Relaxed structures from a DFT study of gaseous Ir(Me-amd)2; name: bis(N,N'-dimethylacetamidinato)iridium

They can include metastable forms and fragments. An ion may have rearranged or come apart. Learned potentials proposed many of the starting structures.

The neutral form of Ir(Me-amd)2 (8 C, 18 H, 1 Ir and 4 N atoms, doublet), relaxed in ωB97X-D3(BJ):
31
pbc="F F F"
Ir 0.003 0.008 0.016
C 2.437 -2.121 0.477
N 1.83 -0.888 0.046
C 2.458 0.116 -0.56
C 3.918 0.171 -0.914
N 1.555 1.055 -0.798
C 1.787 2.314 -1.453
H 1.673 -2.73 0.98
H 2.833 -2.716 -0.366
H 3.259 -1.96 1.199
H 4.394 1.058 -0.469
H 4.442 -0.722 -0.552
H 4.05 0.23 -2.006
H 2.849 2.462 -1.71
H 1.477 3.152 -0.806
H 1.202 2.384 -2.387
C -1.785 -2.311 1.46
N -1.549 -1.042 0.826
C -2.454 -0.108 0.577
C -3.921 -0.178 0.9
N -1.824 0.902 -0.016
C -2.437 2.122 -0.476
H -1.189 -2.403 2.384
H -2.846 -2.453 1.727
H -1.491 -3.14 0.793
H -4.428 0.754 0.62
H -4.076 -0.348 1.976
H -4.398 -1.008 0.356
H -2.949 2.671 0.336
H -1.651 2.781 -0.873
H -3.167 1.95 -1.288

The cation of Ir(Me-amd)2 (8 C, 18 H, 1 Ir and 4 N atoms, charge +1, singlet), relaxed in ωB97X-D3(BJ):
31
pbc="F F F"
Ir 0 0 0
C 2.33 -2.091 0.469
N 1.713 -0.855 0.032
C 2.415 0.171 -0.585
C 3.876 0.138 -0.876
N 1.528 1.091 -0.82
C 1.716 2.378 -1.451
H 1.564 -2.732 0.921
H 2.783 -2.628 -0.38
H 3.114 -1.897 1.22
H 4.218 1.057 -1.365
H 4.44 0.003 0.06
H 4.106 -0.718 -1.53
H 2.762 2.545 -1.745
H 1.413 3.174 -0.754
H 1.081 2.442 -2.347
C -1.717 -2.379 1.448
N -1.528 -1.091 0.819
C -2.415 -0.17 0.585
C -3.876 -0.137 0.878
N -1.713 0.855 -0.032
C -2.33 2.091 -0.468
H -1.081 -2.445 2.343
H -2.762 -2.545 1.744
H -1.416 -3.174 0.749
H -4.106 0.722 1.527
H -4.217 -1.055 1.371
H -4.44 -0.008 -0.059
H -2.778 2.63 0.383
H -1.564 2.731 -0.922
H -3.116 1.899 -1.215

The anion of Ir(Me-amd)2 (8 C, 18 H, 1 Ir and 4 N atoms, charge -1, singlet), relaxed in ωB97X-D3(BJ):
31
pbc="F F F"
Ir 0.002 0.003 0.007
C 2.432 -2.165 0.364
N 1.899 -0.868 0.096
C 2.503 0.12 -0.543
C 3.926 0.126 -1.049
N 1.634 1.109 -0.696
C 1.838 2.27 -1.502
H 2.057 -2.919 -0.359
H 3.539 -2.205 0.343
H 2.109 -2.503 1.366
H 4.391 1.114 -0.899
H 4.54 -0.624 -0.531
H 3.958 -0.096 -2.13
H 2.901 2.577 -1.573
H 1.277 3.121 -1.077
H 1.463 2.131 -2.54
C -1.834 -2.274 1.5
N -1.629 -1.101 0.711
C -2.502 -0.118 0.551
C -3.931 -0.128 1.041
N -1.896 0.873 -0.082
C -2.431 2.168 -0.356
H -1.436 -2.158 2.531
H -2.9 -2.567 1.588
H -1.295 -3.127 1.049
H -4.546 0.6 0.494
H -3.979 0.125 2.115
H -4.382 -1.124 0.912
H -3.538 2.207 -0.329
H -2.054 2.927 0.362
H -2.114 2.502 -1.361
